Relaxed crystal structures

HoAl3(BO3)4 (R32), relaxed in HSE06:
{"group": "R32", "cell": {"a": 9.262, "c": 7.223}, "sites": [["Ho", "3a", 0, 0, 0], ["Al", "9d", 0.5555, 0, 0], ["B", "3b", 0, 0, 0.5], ["B", "9e", 0.4434, 0, 0.5], ["O", "9e", 0.5916, 0, 0.5], ["O", "9e", 0.8513, 0, 0.5], ["O", "18f", 0.0328, 0.2163, 0.187]]}

Li5AlO4 (Pmmn), relaxed in HSE06:
{"group": "Pmmn", "origin": 2, "cell": {"a": 6.27, "b": 6.385, "c": 4.592}, "sites": [["Li", "2a", 0.25, 0.25, 0.2067], ["Li", "8g", 0.0112, 0.5523, 0.2544], ["Al", "2b", 0.25, 0.75, 0.7752], ["O", "4e", 0.25, 0.5176, 0.9845], ["O", "4f", 0.5136, 0.25, 0.4308]]}

Na2Al2O(BO3)2 (P-31c), relaxed in HSE06:
{"group": "P-31c", "cell": {"a": 4.828, "c": 15.416}, "sites": [["Na", "2a", 0, 0, 0.25], ["Na", "2b", 0, 0, 0], ["Al", "4f", "1/3", "2/3", 0.1386], ["B", "4f", "1/3", "2/3", 0.6035], ["O", "2c", "1/3", "2/3", 0.25], ["O", "12i", 0.0393, 0.3947, 0.6036]]}

NdAl3(BO3)4 (R32), relaxed in HSE06:
{"group": "R32", "cell": {"a": 9.324, "c": 7.32}, "sites": [["Nd", "3a", 0, 0, 0], ["Al", "9d", 0.4439, 0, 0], ["B", "3b", 0, 0, 0.5], ["B", "9e", 0.5587, 0, 0.5], ["O", "9e", 0.1486, 0, 0.5], ["O", "9e", 0.4101, 0, 0.5], ["O", "18f", 0.0338, 0.8134, 0.1923]]}

CsAlSiO4 (Pna21), relaxed in HSE06:
{"group": "Pna2_1", "cell": {"a": 9.06, "b": 9.437, "c": 5.427}, "sites": [["Cs", "4a", 0.0008, 0.196, 0], ["Al", "4a", 0.1805, 0.5855, 0.0104], ["Si", "4a", 0.1874, 0.414, 0.5106], ["O", "4a", 0.01, 0.4055, 0.5119], ["O", "4a", 0.2535, 0.9793, 0.7513], ["O", "4a", 0.2469, 0.7565, 1.0493], ["O", "4a", 0.2537, 1.0147, 0.2336]]}

K3AlTe3 (P21/c), relaxed in HSE06:
{"group": "P2_1/c", "cell": {"a": 8.678, "b": 14.917, "c": 10.628, "beta": 126.18}, "sites": [["K", "4e", 0.1723, 0.1104, 0.4974], ["K", "4e", 0.2077, 0.1007, 0.9156], ["K", "4e", 0.2934, 0.7099, 0.5326], ["Al", "4e", 0.4691, 0.0753, 0.3544], ["Te", "4e", 0.2192, 0.2042, 0.2248], ["Te", "4e", 0.3098, 0.5818, 0.832], ["Te", "4e", 0.322, 0.5768, 0.246]]}
